Relaxed point defects in Rb2SeF6 (Fm-3m)

Each is one defect in a periodic cell, named by the atoms that it adds and removes. Nearby atoms may have rearranged, and its site needn't be the most stable one. Unless it was free, the lattice is the bulk crystal's, which may come from another functional.

One interstitial H atom (F36HRb12Se6, charge +1), loosely relaxed in r2SCAN+rVV10:
55
Lattice="8.5113 -4.2557 4.2557 8.5113 4.2557 -4.2557 4.2557 8.5113 4.2557" pbc="T T T"
F 8.358 4.24 -2.389
Rb 10.663 2.133 -2.123
Rb 10.676 6.31 -2.141
F 8.443 6.624 -0.106
F 10.358 8.48 -0.129
F 6.549 0.031 -0.016
Se 8.475 0.039 -0.038
F 8.463 1.969 -0.039
F 4.244 2.311 0.018
F 12.791 2.295 -0.004
F 6.149 4.229 -0.005
F 10.816 4.244 -0.028
Se 12.773 4.246 0.02
F 12.743 6.191 0.015
F 12.617 10.893 -0.044
F 14.71 4.264 0.067
Se 8.475 8.499 0.051
F 8.476 0.035 1.915
F 4.22 4.224 1.921
F 12.732 4.247 1.963
F 17.055 8.509 1.952
Rb 6.352 -2.063 2.08
Rb 10.551 -2.021 2.061
Rb 10.614 2.128 2.108
Rb 14.784 2.113 2.134
Rb 6.33 6.264 2.116
Rb 10.624 6.357 2.135
Rb 14.823 6.455 2.089
Rb 6.386 2.126 2.157
Rb 10.572 10.604 2.157
F 12.741 -0.057 2.278
F 4.308 0.012 2.335
F 8.502 4.262 2.313
F 12.695 8.558 2.276
F 16.976 4.244 2.545
F 8.273 8.516 2.556
H 7.617 8.506 3.47
F 17.005 6.124 4.142
Se 12.723 -0.031 4.244
F 15.118 4.273 4.163
F 12.727 6.589 4.223
Se 4.28 8.518 4.24
F 6.747 8.489 4.237
F 14.694 8.548 4.208
F 19.534 8.523 4.217
F 8.393 -2.366 4.262
F 10.767 -0.062 4.267
F 12.739 1.935 4.26
F 8.494 2.277 4.28
Se 8.51 4.236 4.266
F 10.44 4.238 4.251
F 6.546 4.288 4.276
F 8.54 6.163 4.267
Rb 10.621 2.108 6.293
F 12.669 4.281 6.615

One interstitial H atom (F36HRb12Se6, charge -1), loosely relaxed in r2SCAN+rVV10:
55
Lattice="8.5113 -4.2557 4.2557 8.5113 4.2557 -4.2557 4.2557 8.5113 4.2557" pbc="T T T"
F 8.111 4.678 -2.341
Rb 10.659 6.259 -2.191
F 8.661 1.929 -0.075
F 2.103 0.062 -0.008
Se 16.626 0.426 -0.034
H 15.568 1.479 -0.016
F 4.374 2.332 -0.027
F 12.792 2.284 -0.022
Se 4.333 4.23 0.038
F 10.839 4.22 -0.032
Se 12.779 4.226 -0.007
F 14.728 4.213 0.006
F 12.804 6.16 0.007
Se 8.536 8.443 0.04
F 10.443 8.38 -0.016
F 12.712 10.673 -0.017
F 6.27 4.234 0.087
F 8.501 6.503 0.113
Rb 14.724 10.817 1.806
F 8.55 -0.025 1.901
F 16.992 8.514 1.87
F 4.287 4.103 1.956
F 12.734 4.25 1.952
F 8.647 8.5 1.954
Rb 10.807 10.622 2.039
Rb 10.696 2.037 2.125
Rb 6.444 2.069 2.072
Rb 10.651 6.336 2.1
Rb 14.985 6.335 2.126
F 4.288 0.02 2.312
F 12.845 0.01 2.332
F 8.563 4.09 2.253
F 17.01 4.175 2.33
F 12.911 8.432 2.279
Rb 14.747 2.271 2.385
Rb 6.175 6.579 2.372
F 8.496 6.135 4.095
F 10.872 8.522 4.139
F 9.028 -2.11 4.224
F 6.59 4.122 4.166
Se 8.519 4.175 4.186
F 10.47 4.204 4.189
F 12.815 6.555 4.186
F 19.146 8.034 4.203
F 14.767 8.426 4.249
Se 12.86 8.481 4.202
F 10.913 -0.039 4.264
F 8.553 2.237 4.255
F 17.075 6.117 4.255
F 12.772 1.98 4.375
F 15.051 4.268 4.369
Rb 10.453 6.512 6.112
Rb 10.751 2.037 6.447
F 12.37 4.701 6.544
Rb 15 6.271 6.452

One interstitial H atom (F36HRb12Se6, atomic moments summing to 0.8 μB), loosely relaxed in r2SCAN+rVV10:
55
Lattice="8.5113 -4.2557 4.2557 8.5113 4.2557 -4.2557 4.2557 8.5113 4.2557" pbc="T T T"
F 8.302 4.248 -2.397
Rb 10.537 6.446 -2.165
F 12.766 2.31 -0.061
F 10.77 4.287 -0.077
Se 12.731 4.283 -0.051
F 14.655 4.296 -0.07
F 12.736 6.203 -0.058
F 6.599 -0.01 0.031
F 8.507 1.938 -0.018
F 4.241 2.369 0.006
F 6.198 4.269 -0.01
F 8.485 6.57 0.017
F 10.453 8.478 -0.029
F 12.568 10.835 -0.006
F 2.34 -0.004 0.122
Se 8.522 8.501 0.054
F 8.524 -0.006 1.928
F 4.217 4.293 1.906
F 12.734 4.301 1.915
F 17.018 8.446 1.94
F 16.987 4.224 2.019
Rb 10.621 -2.1 2.103
Rb 6.365 2.156 2.099
Rb 10.647 2.161 2.078
Rb 14.894 2.264 2.15
Rb 14.94 6.299 2.141
Rb 6.346 6.354 2.112
Rb 10.605 6.384 2.123
Rb 14.869 10.628 2.124
Rb 10.571 10.557 2.177
F 4.254 0.039 2.283
F 12.813 0.007 2.269
F 8.484 4.292 2.302
F 12.743 8.491 2.298
F 8.377 8.5 2.912
H 7.697 8.502 3.666
F 10.824 0.014 4.145
F 8.334 -2.408 4.183
Se 12.765 0.041 4.214
F 12.763 1.994 4.213
F 8.48 2.291 4.168
Se 8.481 4.224 4.248
F 10.418 4.233 4.24
Se 12.786 8.498 4.246
F 14.739 8.499 4.238
F 19.471 8.479 4.217
Se 21.242 8.47 4.228
F 6.527 4.249 4.257
F 8.492 6.161 4.313
F 17.046 6.195 4.291
F 12.758 6.555 4.263
F 15.087 4.262 4.356
Rb 10.51 1.998 6.32
Rb 10.586 6.411 6.329
F 12.592 4.194 6.591
